Relaxed point defects in Sr8Al7 (P213)

Each is one defect in a periodic cell, named by the atoms that it adds and removes. Nearby atoms may have rearranged, and its site needn't be the most stable one. Unless it was free, the lattice is the bulk crystal's, which may come from another functional.

One interstitial Cl atom (Al56ClSr64, net moment 21.9 μB), relaxed in r2SCAN with the lattice free:
121
Lattice="12.7694 12.7694 -0.0066 0 12.7628 12.7628 12.7628 -12.7628 0" pbc="T T T"
Al 16.916 -5.639 0.067
Al 16.916 7.111 0.07
Sr 9.84 -3.994 0.576
Sr 9.63 2.444 0.645
Sr 22.406 2.448 0.634
Sr 9.842 8.772 0.589
Al 6.292 -4.169 0.728
Al 19.063 -4.162 0.734
Al 12.764 -8.541 0.795
Sr 7.186 -0.814 0.792
Sr 19.953 -0.81 0.793
Sr 0.827 0.816 0.815
Sr 13.579 0.819 0.804
Al 12.758 4.217 0.794
Al 11.955 -6.384 2.143
Al 11.956 6.373 2.148
Al 18.4 6.446 2.205
Al 5.631 6.454 2.212
Al 16.829 -4.071 2.306
Al 16.833 8.677 2.308
Sr 13.41 -3.124 2.44
Sr 5.778 2.91 2.393
Sr 18.554 2.913 2.38
Sr 13.411 9.631 2.441
Sr 15.153 -6.974 2.91
Sr 15.157 5.776 2.907
Sr 8.829 5.72 3.12
Sr 21.595 5.731 3.107
Sr 16.689 -0.646 3.242
Sr 3.931 -0.658 3.258
Sr 10.357 -0.606 3.455
Sr 10.37 12.17 3.453
Sr 12.105 3.245 3.921
Sr 12.115 16.021 3.917
Sr 6.977 9.297 3.963
Sr 19.738 9.289 3.967
Al 19.891 0.075 4.142
Al 8.683 2.299 4.066
Al 21.457 2.31 4.055
Al 13.542 0.016 4.182
Al 7.123 0.059 4.156
Al 13.568 12.763 4.216
Sr 11.934 -5.558 5.549
Sr 11.946 7.194 5.546
Al 12.762 -2.148 5.565
Al 6.444 2.209 5.627
Al 19.222 2.223 5.621
Sr 5.571 5.573 5.563
Sr 18.338 5.572 5.56
Al 12.762 10.607 5.566
Sr 3.132 8.841 5.747
Sr 15.886 8.827 5.724
Sr 15.681 2.402 5.772
Sr 15.673 15.161 5.775
Al 14.904 -0.763 6.31
Al 8.594 0.738 6.306
Al 8.567 7.158 6.349
Al 8.607 13.506 6.29
Al 14.985 5.631 6.449
Al 21.297 7.184 6.365
Al 14.916 11.958 6.372
Al 2.216 5.637 6.458
Sr 9.491 -2.454 7.023
Sr 9.295 3.973 6.971
Sr 22.06 3.985 6.958
Sr 9.508 10.304 7.011
Al 12.838 4.153 7.119
Al 6.439 8.52 7.128
Al 12.831 16.923 7.112
Sr 11.958 0.802 7.179
Al 19.141 8.531 7.17
Sr 18.318 11.934 7.194
Sr 5.575 11.953 7.175
Sr 11.957 13.568 7.175
Al 7.185 6.378 8.513
Al 19.947 6.377 8.521
Al 13.509 6.298 8.596
Al 13.496 19.058 8.596
Al 15.076 4.059 8.684
Al 15.061 16.82 8.679
Sr 13.309 -2.923 8.764
Sr 5.727 3.107 8.819
Sr 18.501 3.123 8.824
Sr 13.353 9.843 8.765
Sr 3.986 6.924 9.288
Sr 16.747 6.968 9.285
Cl 3.418 9.796 9.332
Sr 10.31 7.026 9.489
Sr 10.309 19.789 9.497
Sr 15.226 0.618 9.618
Sr 15.211 13.404 9.626
Sr 8.787 13.356 9.831
Sr 21.546 13.353 9.839
Sr 7.002 9.51 10.287
Sr 19.788 9.502 10.301
Sr 12.174 3.456 10.359
Al 10.443 10.444 10.436
Sr 12.16 16.221 10.356
Al 12.021 -0.093 10.534
Al 23.204 10.449 10.451
Al 12.015 12.679 10.527
Al 5.622 12.818 10.608
Al 18.342 12.756 10.597
Sr 7.201 5.55 11.923
Sr 13.566 7.182 11.946
Al 19.147 14.912 11.944
Sr 7.204 18.324 11.934
Al 12.683 10.532 12.004
Al 6.401 14.946 11.97
Sr 13.546 19.925 11.966
Al 12.68 23.294 12.017
Sr 16.024 3.926 12.102
Sr 16.015 16.687 12.102
Sr 3.462 10.364 12.204
Sr 16.227 10.362 12.16
Al 10.607 5.57 12.749
Al 10.537 12.009 12.674
Al 23.308 12.015 12.682
Al 4.237 13.563 12.75
Al 16.991 13.562 12.751
Al 10.602 18.334 12.755
